Relaxed crystal structures

Tm2Mo2C3 (C2/m), relaxed in r2SCAN:
{"group": "C2/m", "cell": {"a": 11.226, "b": 3.353, "c": 5.619, "beta": 108.61}, "sites": [["Tm", "4i", 0.385, 0, 0.6816], ["Mo", "4i", 0.149, 0, 0.8707], ["C", "2a", 0, 0, 0], ["C", "4i", 0.271, 0, 0.2458]]}

YMoC (C2/m), relaxed in r2SCAN:
{"group": "C2/m", "cell": {"a": 11.7, "b": 3.35, "c": 5.753, "beta": 114.07}, "sites": [["Y", "4i", 0.3867, 0, 0.6865], ["Mo", "4i", 0.1589, 0, 0.8387], ["C", "4i", 0.2551, 0, 0.2323]]}

YMoC (C2/m), relaxed in r2SCAN:
{"group": "C2/m", "cell": {"a": 9.788, "b": 3.35, "c": 5.986, "beta": 98.76}, "sites": [["Y", "4i", 0.3812, 0, 0.6436], ["Mo", "4i", 0.1381, 0, 0.9142], ["C", "4i", 0.2821, 0, 0.2307]]}

W2MoReC4 (Pmm2), relaxed in r2SCAN:
{"group": "Pmm2", "cell": {"a": 2.901, "b": 5.631, "c": 5.024}, "sites": [["Mo", "1a", 0, 0, 0], ["W", "1b", 0, 0.5, 0.0024], ["W", "1c", 0.5, 0, 0.5041], ["Re", "1d", 0.5, 0.5, 0.5018], ["C", "2g", 0, 0.2532, 0.3369], ["C", "2h", 0.5, 0.2529, 0.8332]]}

W2MoReC4 (P3m1), relaxed in r2SCAN:
{"group": "P3m1", "cell": {"a": 2.901, "c": 11.273}, "sites": [["Re", "1a", 0, 0, 0], ["W", "1a", 0, 0, 0.2495], ["W", "1a", 0, 0, 0.5007], ["Mo", "1a", 0, 0, 0.7512], ["C", "1b", "1/3", "2/3", 0.1218], ["C", "1b", "1/3", "2/3", 0.3743], ["C", "1b", "1/3", "2/3", 0.6266], ["C", "1b", "1/3", "2/3", 0.8793]]}

W4MoC5 (C2), relaxed in r2SCAN:
{"group": "C2", "cell": {"a": 6.369, "b": 5.044, "c": 6.475, "beta": 91.26}, "sites": [["Mo", "2a", 0, 0, 0], ["W", "4c", 0.3997, 0.0007, 0.1996], ["W", "4c", 0.7999, -0.0004, 0.3999], ["C", "4c", 0.1993, 0.3341, 0.1006], ["C", "4c", 0.5999, 0.3328, 0.3006], ["C", "2b", 0, 0.3335, 0.5]]}

W4MoC5 (Amm2), relaxed in r2SCAN:
{"group": "Amm2", "cell": {"a": 2.832, "b": 2.911, "c": 25.224}, "sites": [["Mo", "2a", 0, 0, 0], ["W", "2a", 0, 0, 0.2001], ["W", "2a", 0, 0, 0.4004], ["W", "2a", 0, 0, 0.6], ["W", "2a", 0, 0, 0.8002], ["C", "2b", 0.5, 0, 0.0671], ["C", "2b", 0.5, 0, 0.2668], ["C", "2b", 0.5, 0, 0.4665], ["C", "2b", 0.5, 0, 0.6667], ["C", "2b", 0.5, 0, 0.8669]]}

W4MoC5 (R-3m), relaxed in r2SCAN:
{"group": "R-3m", "cell": {"a": 2.919, "c": 42.224}, "sites": [["Mo", "3a", 0, 0, 0], ["W", "6c", 0, 0, 0.0672], ["W", "6c", 0, 0, 0.1342], ["C", "6c", 0, 0, 0.3676], ["C", "6c", 0, 0, 0.434], ["C", "3b", 0, 0, 0.5]]}
